Relaxed structures from a DFT study of the Σ53 (6-41)[11-2] symmetric tilt grain boundary in CsCl-type RhAl

They can include metastable forms and reference structures, such as a clean host or a free molecule. Learned potentials proposed many of the starting structures, and made any amorphous part.

One form of the boundary (58 Al and 58 Rh atoms), relaxed in r2SCAN:
116
Lattice="7.2959 0 0 -1.216 8.8525 0 0 0 24.6736" pbc="T T T"
Al 0.602 0.53 0.123
Rh 3.048 1.353 0.315
Al 5.491 2.168 0.547
Rh 0.628 3.015 0.692
Al 3.075 3.834 0.872
Rh 5.482 4.686 1.071
Al 0.598 5.546 1.284
Rh 3.047 6.349 1.42
Al 5.488 7.23 1.664
Rh 0.605 8.067 1.913
Al 4.242 0.059 2.193
Rh 6.721 0.878 2.402
Al 1.842 1.623 2.724
Rh 4.262 2.527 2.787
Al 6.724 3.331 2.92
Rh 1.878 4.194 3.037
Al 4.253 5.098 3.361
Rh -0.608 5.952 3.467
Al 1.872 6.733 3.613
Rh 4.286 7.544 3.763
Rh 3.103 0.217 4.536
Al -0.625 8.244 4.839
Al 5.492 1.21 5.035
Rh 0.677 2.065 5.027
Al 3.097 2.946 5.036
Rh 5.52 3.798 5.034
Al 0.64 4.605 5.027
Al 1.856 7.018 6.329
Rh 4.298 7.734 6.261
Rh -0.58 6.088 6.51
Al 4.255 5.252 6.617
Rh 1.901 4.324 6.999
Al 6.733 3.465 7.153
Al 1.848 1.74 7.332
Rh 4.253 2.668 7.304
Rh 6.725 1.026 7.677
Al 4.252 0.213 7.86
Rh 0.635 8.202 8.169
Al 5.516 7.368 8.354
Rh 3.053 6.509 8.58
Al 0.61 5.698 8.725
Rh 5.497 4.856 8.963
Al 3.085 3.995 9.163
Rh 0.629 3.166 9.369
Al 5.497 2.318 9.508
Rh 3.052 1.497 9.741
Al 0.608 0.668 9.931
Rh 4.259 8.68 10.18
Al 1.824 7.845 10.369
Rh -0.612 7.014 10.621
Al 4.259 6.177 10.79
Rh 1.819 5.347 10.989
Al -0.607 4.506 11.186
Rh 4.271 3.66 11.377
Al 1.826 2.828 11.572
Rh 6.691 1.979 11.784
Al 4.265 1.144 12.011
Rh 1.83 0.313 12.209
Al 5.478 8.322 12.459
Rh 3.032 7.5 12.652
Al 0.589 6.685 12.884
Rh 5.452 5.838 13.029
Al 3.005 5.019 13.209
Rh 0.598 4.167 13.407
Al 5.482 3.306 13.621
Rh 3.033 2.503 13.756
Al 0.592 1.623 14.001
Rh 5.475 0.785 14.25
Al 1.838 8.794 14.53
Rh -0.642 7.974 14.739
Rh 1.818 6.325 15.123
Al 4.238 7.23 15.061
Al -0.644 5.522 15.256
Rh 4.202 4.658 15.373
Al 1.827 3.755 15.697
Rh 6.688 2.901 15.804
Al 4.208 2.12 15.95
Rh 1.794 1.308 16.1
Rh 2.977 8.636 16.873
Al 6.705 0.609 17.176
Al 5.44 4.247 17.363
Rh 0.56 5.054 17.37
Al 2.983 5.907 17.373
Rh 5.403 6.787 17.363
Al 0.588 7.642 17.371
Rh 1.782 1.118 18.598
Al 4.224 1.834 18.666
Rh 6.66 2.764 18.847
Al 1.825 3.601 18.954
Rh 4.179 4.529 19.336
Al -0.653 5.388 19.49
Rh 1.827 6.185 19.641
Al 4.232 7.113 19.669
Rh -0.645 7.827 20.014
Al 1.828 8.639 20.197
Rh 5.445 0.65 20.506
Al 0.564 1.484 20.69
Rh 3.027 2.343 20.917
Al 5.47 3.155 21.062
Rh 0.583 3.996 21.3
Al 2.994 4.858 21.5
Rh 5.451 5.686 21.706
Al 0.583 6.534 21.845
Rh 3.028 7.355 22.078
Al 5.472 8.184 22.267
Rh 1.82 0.172 22.517
Al 4.256 1.007 22.706
Rh 6.692 1.838 22.957
Al 1.821 2.676 23.126
Rh 4.261 3.505 23.326
Al 6.687 4.346 23.523
Rh 1.809 5.193 23.714
Al 4.254 6.025 23.909
Rh -0.611 6.874 24.121
Al 1.815 7.709 24.348
Rh 4.25 8.539 24.545

One form of the boundary (58 Al and 58 Rh atoms), relaxed in r2SCAN:
116
Lattice="7.2959 0 0 -1.216 8.8525 0 0 0 24.5955" pbc="T T T"
Rh 0.601 6.651 0.144
Al 3.051 7.478 0.332
Rh 5.475 8.327 0.539
Al 1.837 0.284 0.767
Rh 4.267 1.124 0.975
Al 6.689 1.968 1.215
Rh 1.834 2.804 1.402
Al 4.273 3.645 1.593
Rh -0.597 4.485 1.804
Al 1.817 5.333 2.009
Rh 4.262 6.164 2.177
Al -0.593 6.987 2.382
Rh 1.828 7.834 2.6
Al 4.258 8.668 2.819
Rh 0.623 0.633 3.039
Al 3.048 1.485 3.243
Rh 5.484 2.31 3.426
Al 0.647 3.136 3.649
Rh 3.08 4 3.794
Al 5.493 4.821 4.074
Rh 0.614 5.672 4.231
Al 3.051 6.51 4.444
Rh 5.503 7.343 4.597
Al 0.624 8.199 4.955
Rh 4.283 0.197 5.053
Al 6.739 0.96 5.413
Rh 1.853 1.808 5.496
Al 4.305 2.603 5.75
Rh 6.721 3.411 5.81
Al 1.97 4.322 5.99
Rh 4.337 5.197 6.271
Al -0.635 6.301 6.61
Rh 1.851 6.871 6.623
Al 4.288 7.737 6.705
Al 0.66 2.066 7.904
Rh 3.102 2.953 7.933
Al 5.546 3.807 7.931
Rh 0.65 4.674 7.917
Al 3.025 0.315 7.97
Rh 5.508 1.125 8.048
Rh -0.576 8.337 8.639
Al 4.242 7.553 9.184
Rh 1.839 6.75 9.313
Al -0.642 5.97 9.477
Rh 4.27 5.067 9.658
Al 1.908 4.218 9.883
Al 4.291 2.495 10.114
Rh 6.704 3.347 10.056
Rh 1.845 1.704 10.331
Al 6.716 0.86 10.437
Rh 4.268 0.092 10.822
Al 0.605 8.092 10.938
Rh 5.48 7.229 11.298
Al 3.029 6.4 11.465
Rh 0.602 5.547 11.702
Al 5.469 4.7 11.842
Rh 3.054 3.864 12.078
Al 0.627 3.014 12.233
Rh 5.479 2.201 12.442
Al 3.029 1.374 12.63
Rh 0.605 0.525 12.837
Al 4.243 8.569 13.065
Rh 1.813 7.728 13.273
Al -0.609 6.884 13.513
Rh 4.246 6.048 13.7
Al 1.807 5.207 13.891
Rh 6.677 4.368 14.102
Al 4.263 3.519 14.307
Rh 1.818 2.689 14.475
Al 6.673 1.865 14.68
Rh 4.252 1.019 14.898
Al 1.822 0.185 15.117
Rh 5.457 8.22 15.336
Al 3.032 7.367 15.54
Rh 0.596 6.543 15.724
Al 5.433 5.716 15.947
Rh 2.999 4.853 16.092
Al 0.587 4.031 16.371
Rh 5.466 3.181 16.529
Al 3.029 2.343 16.742
Rh 0.577 1.51 16.895
Al 5.455 0.654 17.253
Rh 1.797 8.656 17.351
Al -0.659 7.893 17.711
Rh 4.227 7.044 17.794
Al 1.775 6.25 18.048
Rh -0.641 5.442 18.107
Al 4.11 4.531 18.287
Rh 1.743 3.655 18.569
Rh 4.229 1.982 18.92
Al 6.715 2.551 18.908
Al 1.792 1.115 19.003
Rh 5.43 4.179 20.215
Al 0.534 5.045 20.229
Rh 2.978 5.9 20.231
Al 5.42 6.787 20.202
Rh 0.572 7.727 20.346
Al 3.055 8.537 20.268
Rh 6.656 0.515 20.937
Al 1.838 1.299 21.482
Rh 4.241 2.102 21.61
Al 6.722 2.882 21.774
Rh 1.809 3.786 21.956
Al 4.172 4.635 22.181
Rh -0.624 5.506 22.354
Al 1.789 6.357 22.412
Rh 4.235 7.148 22.629
Al -0.636 7.992 22.735
Rh 1.812 8.76 23.12
Al 5.475 0.76 23.235
Rh 0.6 1.623 23.596
Al 3.051 2.453 23.763
Rh 5.478 3.306 24
Al 0.611 4.153 24.139
Rh 3.026 4.988 24.376
Al 5.453 5.839 24.53

One form of the boundary (118 Al and 118 Rh atoms), relaxed in r2SCAN:
236
Lattice="8.5119 -8.8525 0 6.0799 8.8525 0 0 0 25.0615" pbc="T T T"
Al 3.615 -2.588 0.147
Al 10.909 -2.591 0.176
Rh 13.351 -1.755 0.344
Rh 6.053 -1.77 0.365
Al 1.204 -0.925 0.511
Al 8.496 -0.936 0.557
Rh 3.623 -0.084 0.731
Rh 10.921 -0.081 0.734
Al 13.353 0.763 0.934
Al 6.044 0.761 0.976
Rh 1.193 1.599 1.097
Rh 8.49 1.597 1.132
Al 3.625 2.439 1.34
Al 10.929 2.435 1.311
Rh 7.255 -5.587 1.509
Rh 6.059 3.285 1.542
Al 9.709 -4.749 1.771
Al 8.48 4.12 1.779
Rh 4.834 -3.909 1.993
Rh 3.628 4.952 1.998
Al 7.274 -3.082 2.221
Al 6.048 5.791 2.21
Rh 9.73 -2.258 2.426
Rh 2.422 -2.249 2.4
Al 4.865 -1.429 2.627
Al 12.16 -1.438 2.638
Rh 6.081 8.273 2.727
Rh 7.289 -0.599 2.76
Al 9.766 0.219 2.939
Al 2.472 0.25 2.93
Rh 12.136 1.096 3.132
Rh 4.841 1.109 3.173
Al 8.509 -6.884 3.358
Al 7.259 1.956 3.364
Rh 2.426 2.77 3.517
Rh 9.715 2.774 3.534
Al 6.016 -5.174 3.823
Al 4.806 3.661 3.805
Rh 8.473 -4.404 3.947
Rh 7.273 4.501 4.023
Al 3.658 -3.55 4.409
Rh 4.863 6.1 4.538
Al 10.926 -3.705 4.62
Rh 6.115 -2.741 4.562
Al 8.566 -2.024 4.805
Rh 3.67 -1.096 4.828
Al 7.318 6.91 4.753
Rh 10.961 -1.152 4.872
Al 6.106 -0.253 4.936
Al 13.433 -0.239 4.936
Rh 1.307 0.595 5.025
Rh 8.588 0.559 5.051
Rh 7.228 -6.49 5.45
Al 10.915 1.537 5.409
Rh 6.023 2.391 5.495
Al 3.471 2.016 5.743
Al 8.534 3.161 5.674
Rh 9.83 -5.525 6.027
Rh 4.873 -4.903 6.195
Al 7.487 -4.159 6.57
Al 6.02 4.719 6.726
Rh 8.508 5.546 6.756
Al 8.637 -7.7 6.959
Al 4.902 -2.378 7.049
Al 12.217 -2.301 7.022
Rh 7.345 -1.448 7.025
Al 2.499 -0.576 6.981
Al 9.793 -0.524 7.032
Rh 4.883 0.285 6.973
Rh 12.239 0.269 7.01
Al 7.32 1.032 6.983
Rh 6.161 7.422 7.007
Rh 9.805 -3.065 7.395
Rh 3.723 4.097 7.866
Al 9.799 -5.531 8.34
Al 8.596 3.38 8.257
Rh 7.297 -6.312 8.405
Al 10.946 1.844 8.425
Rh 6.113 2.507 8.438
Al 3.671 1.653 8.599
Rh 1.32 0.675 8.943
Rh 8.613 0.783 8.936
Al 6.131 -0.107 9.074
Al 13.447 -0.096 9.066
Rh 3.689 -0.978 9.181
Rh 10.969 -0.92 9.216
Al 7.365 6.975 9.226
Al 8.548 -1.802 9.292
Rh 6.105 -2.582 9.548
Rh 4.927 6.271 9.512
Al 3.714 -3.43 9.669
Al 11.002 -3.404 9.667
Rh 8.547 -4.221 10.025
Rh 7.365 4.612 10.019
Al 6.09 -5.033 10.137
Al 4.883 3.816 10.146
Rh 9.773 2.944 10.44
Rh 2.474 2.911 10.469
Al 8.516 -6.74 10.613
Al 7.311 2.118 10.647
Rh 12.175 1.282 10.813
Rh 4.901 1.273 10.865
Al 2.505 0.386 11.067
Al 9.789 0.407 11.069
Rh 7.347 -0.406 11.28
Rh 6.111 8.425 11.253
Al 4.917 -1.271 11.396
Al 12.205 -1.273 11.386
Rh 2.471 -2.093 11.599
Rh 9.762 -2.094 11.636
Al 7.315 -2.909 11.812
Al 6.103 5.932 11.791
Rh 4.896 -3.767 12.032
Rh 3.67 5.084 12.02
Al 9.751 -4.592 12.247
Al 8.536 4.258 12.24
Rh 7.314 -5.425 12.463
Rh 6.092 3.433 12.477
Al 3.683 2.591 12.706
Al 10.977 2.588 12.677
Rh 1.241 1.755 12.874
Rh 8.538 1.77 12.895
Al 13.388 0.925 13.042
Al 6.095 0.936 13.088
Rh 3.671 0.081 13.264
Rh 10.968 0.084 13.262
Al 1.239 -0.763 13.465
Al 8.548 -0.761 13.507
Rh 13.399 -1.599 13.628
Rh 6.102 -1.597 13.663
Al 3.663 -2.435 13.842
Al 10.967 -2.439 13.871
Rh 7.337 5.587 14.04
Rh 8.533 -3.285 14.073
Al 6.112 -4.12 14.309
Al 4.882 4.749 14.302
Rh 10.964 -4.952 14.529
Rh 9.758 3.909 14.524
Al 8.544 -5.791 14.741
Al 7.317 3.082 14.751
Rh 12.17 2.249 14.931
Rh 4.862 2.258 14.957
Al 2.432 1.438 15.169
Al 9.727 1.429 15.158
Rh 8.511 -8.273 15.258
Rh 7.303 0.599 15.291
Al 12.12 -0.25 15.46
Al 4.826 -0.219 15.469
Rh 2.456 -1.096 15.663
Rh 9.751 -1.109 15.704
Al 7.333 -1.956 15.894
Al 6.083 6.884 15.889
Rh 12.166 -2.77 16.048
Rh 4.877 -2.774 16.065
Al 9.786 -3.661 16.336
Al 8.575 5.174 16.353
Rh 6.119 4.404 16.477
Rh 7.319 -4.502 16.554
Al 10.933 3.55 16.94
Rh 9.729 -6.1 17.068
Rh 8.477 2.741 17.093
Al 3.666 3.705 17.151
Al 7.274 -6.91 17.283
Al 6.026 2.024 17.336
Rh 10.922 1.096 17.359
Rh 3.63 1.152 17.403
Al 1.159 0.239 17.466
Al 8.485 0.253 17.467
Rh 6.004 -0.559 17.582
Rh 13.284 -0.595 17.555
Al 3.677 -1.537 17.939
Rh 8.569 -2.391 18.026
Rh 7.363 6.49 17.981
Al 6.057 -3.161 18.205
Al 11.121 -2.016 18.274
Rh 4.762 5.525 18.558
Rh 9.719 4.903 18.726
Al 7.105 4.159 19.101
Rh 6.084 -5.546 19.287
Al 8.572 -4.719 19.257
Rh 8.43 -7.422 19.537
Al 7.272 -1.032 19.514
Rh 2.353 -0.269 19.541
Rh 9.709 -0.285 19.504
Al 12.093 0.576 19.512
Al 5.955 7.7 19.49
Al 4.799 0.524 19.563
Rh 7.247 1.448 19.555
Al 2.375 2.301 19.553
Al 9.69 2.378 19.58
Rh 4.787 3.065 19.925
Rh 10.869 -4.097 20.397
Al 5.996 -3.38 20.788
Al 4.792 5.531 20.871
Rh 7.295 6.312 20.936
Rh 8.478 -2.507 20.968
Al 3.646 -1.844 20.956
Al 10.921 -1.653 21.13
Rh 5.979 -0.783 21.466
Rh 13.272 -0.675 21.474
Al 1.144 0.096 21.597
Al 8.461 0.107 21.605
Rh 3.623 0.92 21.747
Rh 10.902 0.978 21.712
Al 7.227 -6.975 21.757
Al 6.043 1.802 21.823
Rh 9.665 -6.271 22.043
Rh 8.486 2.582 22.079
Al 3.59 3.404 22.198
Al 10.878 3.43 22.199
Rh 7.226 -4.612 22.55
Rh 6.045 4.221 22.556
Al 9.709 -3.816 22.677
Al 8.502 5.033 22.668
Rh 4.818 -2.944 22.971
Rh 12.117 -2.911 23
Al 6.076 6.74 23.144
Al 7.281 -2.118 23.178
Rh 2.417 -1.282 23.344
Rh 9.691 -1.273 23.396
Al 4.803 -0.407 23.6
Al 12.087 -0.386 23.598
Rh 8.481 -8.425 23.784
Rh 7.244 0.406 23.811
Al 2.387 1.273 23.917
Al 9.675 1.271 23.927
Rh 12.121 2.093 24.13
Rh 4.83 2.094 24.166
Al 8.489 -5.932 24.322
Al 7.277 2.909 24.343
Rh 10.922 -5.084 24.551
Rh 9.695 3.767 24.563
Al 6.056 -4.258 24.771
Al 4.841 4.592 24.777
Rh 8.5 -3.433 25.007
Rh 7.278 5.425 24.994

One form of the boundary (58 Al and 58 Rh atoms), relaxed in r2SCAN:
116
Lattice="7.2959 0 0 -1.216 8.8525 0 0 0 24.6943" pbc="T T T"
Al 0.621 8.713 0.107
Rh 4.273 0.676 0.322
Al 6.706 1.52 0.549
Rh 1.852 2.343 0.718
Al 4.297 3.161 0.925
Rh 6.719 4.019 1.078
Al 1.861 4.85 1.269
Rh 4.274 5.715 1.476
Al -0.599 6.572 1.691
Rh 1.845 7.387 1.916
Al 4.261 8.263 2.187
Rh 0.659 0.217 2.379
Al 3.083 1.009 2.72
Rh 5.504 1.858 2.821
Al 0.648 2.631 3.032
Rh 3.051 3.505 3.1
Al 5.513 4.347 3.254
Rh 0.663 5.213 3.412
Al 3.053 6.108 3.704
Rh 5.51 6.952 3.874
Al 0.682 7.781 4.235
Rh 3.121 8.493 4.529
Rh 1.855 1.338 5.082
Al 4.313 2.15 5.232
Rh 6.746 3.04 5.239
Al 1.89 3.933 5.261
Rh 4.273 4.743 5.304
Al -0.588 5.558 5.395
Al 6.767 0.33 5.474
Al 2.786 6.497 6.462
Rh 5.247 6.917 6.68
Rh 0.759 4.959 7.178
Rh 3.08 3.2 7.345
Al 5.517 4.155 7.298
Al 0.661 2.417 7.414
Al 3.024 0.653 7.507
Rh 5.487 1.616 7.605
Rh 0.608 0.036 8.098
Al 4.176 8.08 8.439
Rh 1.811 7.189 8.626
Al -0.629 6.403 8.715
Rh 4.239 5.511 9.006
Al 1.889 4.642 9.256
Rh 6.698 3.816 9.436
Al 4.27 2.963 9.54
Rh 1.829 2.149 9.773
Al 6.697 1.316 9.913
Rh 4.239 0.515 10.189
Al 0.585 8.522 10.352
Rh 5.461 7.681 10.63
Al 3.013 6.85 10.817
Rh 0.579 6.01 11.043
Al 5.447 5.176 11.191
Rh 3.034 4.33 11.434
Al 0.606 3.476 11.616
Rh 5.46 2.641 11.816
Al 3.02 1.812 12.014
Rh 0.596 0.964 12.232
Al 5.459 0.14 12.455
Rh 1.807 8.176 12.669
Al -0.626 7.333 12.896
Rh 4.228 6.51 13.065
Al 1.783 5.691 13.272
Rh -0.639 4.834 13.425
Al 4.219 4.002 13.616
Rh 1.806 3.137 13.823
Al 6.679 2.28 14.038
Rh 4.235 1.465 14.263
Al 1.819 0.589 14.534
Rh 5.421 8.636 14.726
Al 2.997 7.843 15.067
Rh 0.576 6.994 15.168
Rh 3.029 5.348 15.447
Al 5.432 6.222 15.379
Al 0.567 4.506 15.601
Rh 5.417 3.64 15.759
Al 3.027 2.745 16.051
Rh 0.57 1.9 16.221
Al 5.398 1.071 16.583
Rh 2.959 0.36 16.876
Rh 4.225 7.514 17.429
Al 4.189 4.92 17.608
Rh -0.666 5.813 17.586
Al 1.767 6.702 17.579
Al 6.668 3.295 17.742
Rh 1.807 4.109 17.651
Al -0.687 8.522 17.821
Al 3.294 2.355 18.809
Rh 0.833 1.935 19.028
Rh 5.321 3.893 19.525
Al 0.563 4.697 19.645
Rh 3 5.653 19.692
Al 5.419 6.436 19.761
Al 3.056 8.2 19.854
Rh 0.593 7.236 19.952
Rh 5.472 8.816 20.445
Al 1.904 0.773 20.787
Rh 4.269 1.663 20.973
Al 6.709 2.45 21.062
Rh 1.841 3.342 21.353
Al 4.19 4.211 21.603
Rh -0.618 5.036 21.783
Al 1.81 5.889 21.887
Rh 4.251 6.703 22.12
Al -0.617 7.537 22.26
Rh 1.841 8.338 22.536
Al 5.495 0.331 22.699
Rh 0.619 1.171 22.977
Al 3.067 2.002 23.165
Rh 5.501 2.842 23.39
Al 0.633 3.677 23.538
Rh 3.046 4.523 23.781
Al 5.474 5.377 23.963
Rh 0.62 6.211 24.163
Al 3.06 7.04 24.361
Rh 5.484 7.889 24.58

The cleaved cell (58 Al and 58 Rh atoms), relaxed in r2SCAN:
116
Lattice="7.2959 0 0 -1.216 8.8525 0 0 0 37.5955" pbc="T T F"
Rh 0.566 4.406 6.973
Al 5.504 3.644 7.119
Al 0.65 1.994 7.436
Rh 3.092 2.831 7.36
Rh 5.532 1.199 7.747
Al 3.089 0.367 7.785
Al 4.297 7.554 8.148
Rh -0.557 8.433 8.135
Al -0.563 5.94 8.539
Rh 1.882 6.769 8.481
Rh 4.339 5.098 8.849
Al 1.908 4.262 9.018
Rh 6.742 3.4 9.345
Al 4.298 2.555 9.469
Rh 1.866 1.732 9.748
Al 6.735 0.875 9.88
Rh 4.292 0.049 10.128
Al 0.653 8.048 10.258
Rh 5.501 7.221 10.516
Al 3.059 6.396 10.651
Rh 0.627 5.548 10.927
Al 5.489 4.735 11.079
Rh 3.075 3.894 11.328
Al 0.644 3.054 11.528
Rh 5.506 2.218 11.729
Al 3.075 1.375 11.933
Rh 0.634 0.529 12.147
Al 4.287 8.551 12.337
Rh 1.847 7.719 12.542
Al -0.591 6.887 12.746
Rh 4.271 6.057 12.949
Al 1.826 5.222 13.136
Rh -0.601 4.381 13.369
Al 4.278 3.539 13.567
Rh 1.845 2.704 13.752
Al 6.7 1.875 13.961
Rh 4.283 1.027 14.171
Al 1.855 0.185 14.392
Rh 5.484 8.223 14.611
Al 3.058 7.372 14.804
Rh 0.617 6.548 14.984
Al 5.451 5.727 15.206
Rh 3.02 4.864 15.351
Al 0.607 4.042 15.638
Rh 5.488 3.189 15.796
Al 3.054 2.353 16.011
Rh 0.604 1.519 16.169
Al 5.485 0.659 16.522
Rh 1.822 8.662 16.616
Al -0.636 7.899 16.979
Rh 4.244 7.05 17.063
Al 1.789 6.255 17.303
Rh -0.625 5.447 17.37
Al 4.123 4.542 17.545
Rh 1.762 3.665 17.841
Rh 4.259 1.989 18.186
Al 6.738 2.568 18.177
Al 1.833 1.124 18.27
Rh 5.429 4.192 19.477
Al 0.53 5.06 19.494
Rh 2.971 5.91 19.495
Al 5.414 6.798 19.467
Al 3.039 8.546 19.542
Rh 0.557 7.749 19.63
Rh 6.627 0.536 20.204
Al 1.805 1.314 20.75
Rh 4.211 2.122 20.871
Al 6.697 2.898 21.047
Rh 1.789 3.799 21.222
Al 4.157 4.647 21.44
Rh -0.641 5.519 21.617
Al 1.772 6.372 21.677
Rh 4.214 7.162 21.888
Al -0.66 8.005 22.006
Rh 1.79 8.776 22.38
Al 5.447 0.777 22.501
Rh 0.575 1.636 22.861
Al 3.029 2.466 23.031
Rh 5.452 3.32 23.266
Al 0.591 4.167 23.405
Rh 3.011 5.007 23.635
Al 5.434 5.855 23.796
Rh 0.581 6.667 23.998
Al 3.029 7.495 24.196
Rh 5.443 8.335 24.391
Al 1.817 0.293 24.626
Rh 4.242 1.136 24.834
Al 6.664 1.982 25.076
Rh 1.811 2.819 25.256
Al 4.239 3.663 25.464
Rh 6.674 4.502 25.651
Al 1.805 5.344 25.855
Rh 4.254 6.187 26.052
Al -0.616 7.018 26.254
Rh 1.816 7.846 26.458
Al 4.242 8.678 26.71
Rh 0.595 0.64 26.861
Al 3.033 1.49 27.114
Rh 5.456 2.322 27.268
Al 0.616 3.168 27.511
Rh 3.044 4.02 27.656
Al 5.479 4.838 27.896
Rh 0.594 5.703 28.04
Al 3.032 6.498 28.298
Rh 5.515 7.399 28.526
Al 0.636 8.233 28.853
Rh 4.306 0.189 28.951
Al 6.717 1.037 29.209
Rh 1.859 1.868 29.249
Rh 6.706 3.501 29.631
Al 4.28 2.636 29.662
Al 1.849 4.287 30.001
Rh 4.311 5.145 30.036
Al -0.61 5.908 30.316
Rh 1.779 6.715 30.411
Al 4.099 7.515 30.622
